Relaxed structures: Fd-3m C(111) on P3221 SiO2(01-11)

12 cells of C(111) on 2 of SiO2(01-11), with [10-1] along [2-1-10]; the film is strained by +4.6% and −3.2% in the plane and +0.0% along its normal. The learned potential PET-MAD placed the film on the substrate, for up to three pairs of terminations. DFT then relaxed up to 6 Å on each side of the interface, with the rest of the substrate held and the rest of the film rigid, and the same atoms of each slab alone.

The interface (C168H12O72Si36), relaxed in r2SCAN+rVV10:
288
Lattice="4.874 0 0 0 13.6808 0 0 0 48" pbc="T T F"
O 3.545 5.478 6.858
O 1.108 12.318 6.858
O 1.809 3.472 7.657
O 4.245 10.313 7.657
Si 2.731 4.816 7.972
Si 0.294 11.656 7.972
O 4.761 1.616 8.122
O 2.324 8.456 8.122
Si 1.31 2.265 8.542
Si 3.747 9.106 8.542
O 2.303 0.99 8.671
O 4.74 7.83 8.671
Si 3.807 0.562 8.827
O 1.646 5.864 8.761
Si 1.37 7.403 8.827
O 4.083 12.705 8.761
O 3.58 4.306 9.33
O 1.143 11.146 9.33
O 1.1 2.708 10.103
O 3.537 9.549 10.103
O 4.152 0.84 10.773
O 1.715 7.68 10.773
Si 3.594 4.703 10.861
Si 1.157 11.543 10.861
O 4.586 5.973 11.145
O 2.149 12.813 11.145
Si 0.173 2.236 11.295
Si 2.61 9.077 11.295
O 2.179 5.136 11.496
O 4.616 11.976 11.496
O 4.017 3.386 11.724
Si 1.16 6.329 11.715
O 1.58 10.226 11.724
Si 3.597 13.17 11.715
O 1.107 1.922 12.551
O 3.544 8.762 12.551
O 1.107 6.646 13.291
O 3.544 13.487 13.291
Si 1.132 2.183 14.146
Si 3.569 9.024 14.146
O 4.112 5.115 14.294
O 1.675 11.955 14.294
O 2.092 3.444 14.467
O 4.529 10.285 14.467
Si 0.173 6.402 14.582
Si 2.61 13.242 14.582
O 4.529 2.519 14.697
O 2.092 9.36 14.697
O 1.675 0.849 14.869
O 4.112 7.689 14.869
Si 3.569 3.78 15.017
Si 1.132 10.621 15.017
O 1.107 6.158 15.872
O 3.544 12.998 15.872
O 3.544 4.042 16.613
O 1.107 10.882 16.613
Si 1.132 6.419 17.468
Si 3.569 13.259 17.468
O 1.675 2.51 17.616
O 4.112 9.351 17.616
O 4.529 0.84 17.788
O 2.092 7.68 17.788
Si 2.61 3.797 17.903
Si 0.173 10.638 17.903
O 4.529 6.755 18.018
O 2.092 13.595 18.018
O 1.675 5.085 18.19
O 4.112 11.925 18.19
Si 1.132 1.176 18.339
Si 3.569 8.016 18.339
O 3.544 3.553 19.194
O 1.107 10.393 19.194
O 1.107 1.437 19.934
O 3.544 8.277 19.934
Si 3.584 3.878 20.793
Si 1.152 10.648 20.793
O 4.084 13.606 20.847
O 4.577 5.114 21.108
O 2.096 11.932 21.052
Si 0.119 1.222 21.186
O 2.105 4.174 21.331
O 1.773 6.758 21.251
Si 2.713 8.061 21.314
O 4.548 11.013 21.334
O 4.087 2.51 21.488
O 1.743 9.348 21.529
Si 3.571 12.276 21.594
Si 1.139 5.377 21.849
O 1.001 0.962 22.498
O 3.824 7.996 22.495
O 3.502 12.579 23.182
O 1.038 5.394 23.424
Si 0.954 1.182 24.09
Si 3.865 8.017 24.113
O 1.738 10.886 24.174
Si 2.513 12.277 24.409
O 1.942 2.398 24.474
O 4.164 3.982 24.453
O 2.344 8.304 24.587
O 4.351 1.435 24.709
O 4.8 9.21 24.715
O 1.468 13.456 24.687
O 4.32 6.668 24.785
Si 0.246 5.249 24.934
Si 3.404 2.732 25.081
Si 1.473 9.563 25.065
O 1.806 5.137 25.655
O 3.46 12.051 25.693
C 3.222 2.862 26.987
C 1.954 5.141 27.03
C 4.451 5.153 26.996
C 1.92 9.738 26.975
C 3.232 12.02 27.057
C 1.988 0.613 27.223
C 0.773 2.893 27.244
C 3.202 7.447 27.246
C 0.746 7.464 27.233
C 0.766 12.025 27.219
C 4.438 0.613 27.268
C 4.395 9.748 27.252
C 1.983 2.107 27.489
C 3.22 4.399 27.491
C 1.972 6.714 27.506
C 4.418 6.678 27.531
C 3.176 8.967 27.484
C 1.975 11.257 27.537
C 0.772 13.516 27.485
C 4.437 2.108 27.554
C 0.751 4.393 27.601
C 0.728 8.962 27.555
C 4.432 11.244 27.583
C 3.21 13.552 27.554
C 1.982 2.106 29.144
C 0.76 4.393 29.146
C 3.192 4.385 29.093
C 1.979 6.671 29.15
C 4.41 6.658 29.148
C 0.757 8.946 29.149
C 3.181 8.943 29.141
C 1.994 11.218 29.129
C 4.41 2.114 29.154
C 4.416 11.221 29.163
C 0.758 13.497 29.175
C 3.199 13.51 29.161
C 0.759 1.348 29.641
C 3.197 1.341 29.649
C 1.979 3.63 29.639
C 4.41 3.636 29.644
C 0.755 5.907 29.645
C 3.198 5.898 29.634
C 1.972 8.181 29.647
C 4.409 8.185 29.64
C 0.765 10.467 29.649
C 1.981 12.737 29.645
C 3.196 10.458 29.65
C 4.415 12.74 29.654
C 0.759 1.335 31.192
C 3.196 1.335 31.192
C 1.977 3.616 31.192
C 4.414 3.616 31.192
C 0.759 5.896 31.192
C 3.196 5.896 31.192
C 1.977 8.176 31.192
C 4.414 8.176 31.192
C 0.759 10.456 31.192
C 3.196 10.456 31.192
C 1.977 12.736 31.192
C 4.414 12.736 31.192
C 1.977 0.58 31.707
C 4.414 0.58 31.707
C 0.759 2.86 31.707
C 3.196 2.86 31.707
C 1.977 5.14 31.707
C 4.414 5.14 31.707
C 0.759 7.42 31.707
C 3.196 7.42 31.707
C 1.977 9.7 31.707
C 4.414 9.7 31.707
C 0.759 11.98 31.707
C 3.196 11.98 31.707
C 1.977 0.575 33.247
C 4.414 0.575 33.247
C 0.759 2.856 33.247
C 3.196 2.856 33.247
C 1.977 5.136 33.247
C 4.414 5.136 33.247
C 0.759 7.416 33.247
C 3.196 7.416 33.247
C 1.977 9.696 33.247
C 4.414 9.696 33.247
C 0.759 11.976 33.247
C 3.196 11.976 33.247
C 1.977 2.1 33.762
C 4.414 2.1 33.762
C 0.759 4.38 33.762
C 3.196 4.38 33.762
C 1.977 6.66 33.762
C 4.414 6.66 33.762
C 0.759 8.94 33.762
C 3.196 8.94 33.762
C 1.977 11.22 33.762
C 4.414 11.22 33.762
C 0.759 13.501 33.762
C 3.196 13.501 33.762
C 1.977 2.095 35.303
C 4.414 2.095 35.303
C 0.759 4.376 35.303
C 3.196 4.376 35.303
C 1.977 6.656 35.303
C 4.414 6.656 35.303
C 0.759 8.936 35.303
C 3.196 8.936 35.303
C 1.977 11.216 35.303
C 4.414 11.216 35.303
C 0.759 13.496 35.303
C 3.196 13.496 35.303
C 0.759 1.34 35.818
C 3.196 1.34 35.818
C 1.977 3.62 35.818
C 4.414 3.62 35.818
C 0.759 5.9 35.818
C 3.196 5.9 35.818
C 1.977 8.18 35.818
C 4.414 8.18 35.818
C 0.759 10.46 35.818
C 3.196 10.46 35.818
C 1.977 12.74 35.818
C 4.414 12.74 35.818
C 0.759 1.33 37.352
C 3.196 1.33 37.352
C 1.977 3.61 37.352
C 4.414 3.61 37.352
C 0.759 5.891 37.352
C 3.196 5.891 37.352
C 1.977 8.171 37.352
C 4.414 8.171 37.352
C 0.759 10.451 37.352
C 3.196 10.451 37.352
C 1.977 12.731 37.352
C 4.414 12.731 37.352
C 1.977 0.573 37.865
C 4.414 0.573 37.865
C 0.759 2.853 37.865
C 3.196 2.853 37.865
C 1.977 5.133 37.865
C 4.414 5.133 37.865
C 0.759 7.413 37.865
C 3.196 7.413 37.865
C 1.977 9.693 37.865
C 4.414 9.693 37.865
C 0.759 11.973 37.865
C 3.196 11.973 37.865
C 1.978 0.564 39.406
C 4.415 0.564 39.406
C 0.759 2.844 39.406
C 3.196 2.844 39.406
C 1.978 5.124 39.406
C 4.415 5.124 39.406
C 0.759 7.404 39.406
C 3.196 7.404 39.406
C 1.978 9.684 39.406
C 4.415 9.684 39.406
C 0.759 11.964 39.406
C 3.196 11.964 39.406
C 1.977 2.08 39.89
C 4.414 2.08 39.89
C 0.759 4.36 39.89
C 3.196 4.36 39.89
C 1.977 6.64 39.89
C 4.414 6.64 39.89
C 0.759 8.921 39.89
C 3.196 8.921 39.89
C 1.977 11.201 39.89
C 4.414 11.201 39.89
C 0.759 13.481 39.89
C 3.196 13.481 39.89
H 1.978 2.073 40.989
H 4.415 2.073 40.989
H 0.76 4.353 40.989
H 3.197 4.353 40.989
H 1.978 6.633 40.989
H 4.415 6.633 40.989
H 0.76 8.913 40.989
H 3.197 8.913 40.989
H 1.978 11.193 40.989
H 4.415 11.193 40.989
H 0.76 13.473 40.989
H 3.197 13.473 40.989

The strained slab of Fd-3m C(111) alone (C168H12), relaxed in r2SCAN+rVV10:
180
Lattice="4.874 0 0 0 13.6808 0 0 0 28" pbc="T T F"
C 0.564 0.584 7.098
C 3 0.584 7.097
C 1.782 1.301 7.091
C 4.219 1.3 7.093
C 0.561 5.143 7.097
C 2.998 5.143 7.095
C 1.78 5.863 7.092
C 4.216 5.862 7.093
C 0.564 9.705 7.102
C 3.002 9.705 7.1
C 1.783 10.421 7.099
C 4.22 10.423 7.097
C 1.779 2.743 7.761
C 4.218 2.743 7.761
C 0.562 3.692 7.766
C 2.998 3.691 7.763
C 1.782 7.305 7.762
C 4.218 7.306 7.761
C 0.562 8.254 7.767
C 2.999 8.255 7.765
C 1.783 11.866 7.761
C 4.22 11.866 7.761
C 0.564 12.813 7.763
C 3.002 12.814 7.764
C 1.781 2.178 9.292
C 4.217 2.18 9.294
C 0.565 4.299 9.306
C 3.002 4.299 9.304
C 1.78 6.737 9.294
C 4.217 6.736 9.294
C 0.563 8.859 9.306
C 3 8.858 9.306
C 1.784 11.299 9.292
C 4.221 11.297 9.291
C 0.563 13.418 9.306
C 3.001 13.417 9.307
C 0.562 1.36 9.729
C 2.999 1.358 9.729
C 0.562 5.919 9.729
C 2.998 5.919 9.729
C 0.566 10.479 9.727
C 3.003 10.479 9.726
C 1.784 3.623 9.884
C 4.22 3.624 9.884
C 1.781 8.182 9.884
C 4.218 8.182 9.884
C 1.781 12.742 9.886
C 4.22 12.74 9.885
C 0.561 1.344 11.363
C 2.998 1.344 11.363
C 1.78 3.624 11.363
C 4.217 3.624 11.363
C 0.561 5.904 11.363
C 2.998 5.904 11.363
C 1.78 8.184 11.363
C 4.217 8.184 11.363
C 0.561 10.464 11.363
C 2.998 10.464 11.363
C 1.78 12.744 11.363
C 4.217 12.744 11.363
C 1.78 0.588 11.878
C 4.217 0.588 11.878
C 0.561 2.868 11.878
C 2.998 2.868 11.878
C 1.78 5.148 11.878
C 4.217 5.148 11.878
C 0.561 7.428 11.878
C 2.998 7.428 11.878
C 1.78 9.709 11.878
C 4.217 9.709 11.878
C 0.561 11.989 11.878
C 2.998 11.989 11.878
C 1.78 0.584 13.419
C 4.217 0.584 13.419
C 0.561 2.864 13.419
C 2.998 2.864 13.419
C 1.78 5.144 13.419
C 4.217 5.144 13.419
C 0.561 7.424 13.419
C 2.998 7.424 13.419
C 1.78 9.704 13.419
C 4.217 9.704 13.419
C 0.561 11.984 13.419
C 2.998 11.984 13.419
C 1.78 2.108 13.934
C 4.217 2.108 13.934
C 0.561 4.388 13.934
C 2.998 4.388 13.934
C 1.78 6.668 13.934
C 4.217 6.668 13.934
C 0.561 8.948 13.934
C 2.998 8.948 13.934
C 1.78 11.229 13.934
C 4.217 11.229 13.934
C 0.561 13.509 13.934
C 2.998 13.509 13.934
C 1.78 2.104 15.474
C 4.217 2.104 15.474
C 0.561 4.384 15.474
C 2.998 4.384 15.474
C 1.78 6.664 15.474
C 4.217 6.664 15.474
C 0.561 8.944 15.474
C 2.998 8.944 15.474
C 1.78 11.224 15.474
C 4.217 11.224 15.474
C 0.561 13.504 15.474
C 2.998 13.504 15.474
C 0.561 1.348 15.989
C 2.998 1.348 15.989
C 1.78 3.628 15.989
C 4.217 3.628 15.989
C 0.561 5.908 15.989
C 2.998 5.908 15.989
C 1.78 8.188 15.989
C 4.217 8.188 15.989
C 0.561 10.469 15.989
C 2.998 10.469 15.989
C 1.78 12.749 15.989
C 4.217 12.749 15.989
C 0.561 1.339 17.524
C 2.998 1.339 17.524
C 1.78 3.619 17.524
C 4.217 3.619 17.524
C 0.561 5.899 17.524
C 2.998 5.899 17.524
C 1.78 8.179 17.524
C 4.217 8.179 17.524
C 0.561 10.459 17.524
C 2.998 10.459 17.524
C 1.78 12.739 17.524
C 4.217 12.739 17.524
C 1.78 0.581 18.037
C 4.217 0.581 18.037
C 0.561 2.861 18.037
C 2.998 2.861 18.037
C 1.78 5.141 18.037
C 4.217 5.141 18.037
C 0.561 7.421 18.037
C 2.998 7.421 18.037
C 1.78 9.701 18.037
C 4.217 9.701 18.037
C 0.561 11.981 18.037
C 2.998 11.981 18.037
C 1.78 0.572 19.578
C 4.217 0.572 19.578
C 0.562 2.852 19.578
C 2.999 2.852 19.578
C 1.78 5.132 19.578
C 4.217 5.132 19.578
C 0.562 7.412 19.578
C 2.999 7.412 19.578
C 1.78 9.693 19.578
C 4.217 9.693 19.578
C 0.562 11.973 19.578
C 2.999 11.973 19.578
C 1.78 2.088 20.062
C 4.217 2.088 20.062
C 0.562 4.368 20.062
C 2.999 4.368 20.062
C 1.78 6.649 20.062
C 4.217 6.649 20.062
C 0.562 8.929 20.062
C 2.999 8.929 20.062
C 1.78 11.209 20.062
C 4.217 11.209 20.062
C 0.562 13.489 20.062
C 2.999 13.489 20.062
H 1.781 2.081 21.161
H 4.218 2.081 21.161
H 0.563 4.361 21.161
H 3 4.361 21.161
H 1.781 6.641 21.161
H 4.218 6.641 21.161
H 0.563 8.921 21.161
H 3 8.921 21.161
H 1.781 11.202 21.161
H 4.218 11.202 21.161
H 0.563 13.482 21.161
H 3 13.482 21.161
